Relaxed surfaces of Ti2AuN (P63/mmc)

Miller indices refer to the conventional cell with roughly a = 3.0 Å, c = 13.2 Å. A slab's termination, or an adsorbate's site, needn't be the most stable one. Unless it was free, the lattice is the bulk crystal's, which may come from another functional.

A (10-10) slab with Au2 beyond the crystal's formula (Au10N8Ti16), relaxed in r2SCAN:
34
Lattice="3.0239 0 0 0 13.4721 0 0 0 26.0479" pbc="T T F"
Au 1.512 10.104 7.023
Au 0 3.368 8.322
Ti 0 8.182 8.454
Ti 0 12.026 8.454
N 1.512 6.94 9.005
N 1.512 13.268 9.005
Ti 0 0.956 9.85
Ti 0 5.78 9.85
Au 0 10.104 10.277
Au 1.512 3.368 10.745
Ti 1.512 7.898 10.928
Ti 1.512 12.31 10.928
N 0 6.741 11.705
N 0 13.468 11.705
Ti 1.512 1.121 12.546
Ti 1.512 5.615 12.546
Au 1.512 10.104 12.778
Au 0 3.368 13.269
Ti 0 7.857 13.502
Ti 0 12.351 13.502
N 1.512 0.005 14.343
N 1.512 6.731 14.343
Ti 0 1.162 15.12
Ti 0 5.574 15.12
Au 0 10.104 15.303
Au 1.512 3.368 15.771
Ti 1.512 7.692 16.198
Ti 1.512 12.516 16.198
N 0 0.204 17.043
N 0 6.532 17.043
Ti 1.512 1.446 17.594
Ti 1.512 5.29 17.594
Au 1.512 10.104 17.726
Au 0 3.368 19.025

A (10-10) slab with Au10Ti4 beyond the crystal's formula (Au26N16Ti36), relaxed in r2SCAN:
78
Lattice="6.0477 0 0 0 13.4721 0 0 0 31.2853" pbc="T T F"
Au 1.512 4.918 7.931
Au 4.536 4.674 8.07
Au 1.518 7.687 8.519
Au 0.003 10.042 9.589
Au 3.02 10.041 9.59
Ti 3.048 5.814 9.932
Ti 6.024 5.815 9.932
Au 1.512 3.688 10.835
Au 4.537 3.65 10.852
Ti 4.536 8.103 10.943
Ti 4.535 11.966 11.035
Ti 1.51 8.162 11.052
Ti 1.512 11.973 11.067
N 0.001 13.222 11.606
N 3.023 13.222 11.607
N 3.032 6.903 11.694
N 6.038 6.902 11.695
Ti 1.511 0.916 12.445
Ti 4.536 0.908 12.439
Ti 1.512 5.735 12.521
Ti 4.535 5.728 12.526
Au 4.537 10.071 12.849
Au 1.511 10.08 12.898
Au 0.003 3.265 13.306
Au 3.021 3.266 13.306
Ti 3.026 7.879 13.527
Ti 6.046 7.878 13.527
Ti 3.027 12.283 13.547
Ti 6.044 12.282 13.545
N 1.513 6.742 14.347
N 4.535 6.742 14.344
N 1.513 13.447 14.322
N 4.535 13.446 14.325
Ti 3.024 1.117 15.146
Ti 6.047 1.113 15.142
Ti 0.001 5.598 15.177
Ti 3.023 5.596 15.175
Au 3.032 10.104 15.399
Au 6.039 10.106 15.402
Au 1.503 3.368 15.886
Au 4.544 3.367 15.883
Ti 1.513 7.876 16.11
Ti 4.535 7.874 16.109
Ti 1.511 12.355 16.139
Ti 4.537 12.36 16.143
N 0.001 6.73 16.941
N 3.023 6.73 16.939
N 0.001 0.026 16.961
N 3.023 0.025 16.964
Ti 1.509 1.189 17.739
Ti 4.539 1.19 17.74
Ti 1.51 5.593 17.758
Ti 4.538 5.594 17.758
Au 1.515 10.206 17.98
Au 4.533 10.207 17.979
Au 3.025 3.393 18.387
Au 6.047 3.401 18.436
Ti 0.001 7.744 18.759
Ti 3.024 7.737 18.764
Ti 0 12.565 18.847
Ti 3.024 12.556 18.84
N 1.504 6.569 19.592
N 4.545 6.57 19.591
N 4.535 0.25 19.68
N 1.513 0.25 19.678
Ti 3.024 1.499 20.218
Ti 3.026 5.31 20.233
Ti 0 1.506 20.251
Ti 0 5.369 20.342
Au 6.047 9.823 20.433
Au 3.024 9.784 20.45
Ti 1.488 7.658 21.353
Ti 4.56 7.657 21.353
Au 1.516 3.431 21.695
Au 4.533 3.431 21.696
Au 3.017 5.785 22.767
Au 0 8.798 23.216
Au 3.024 8.554 23.354
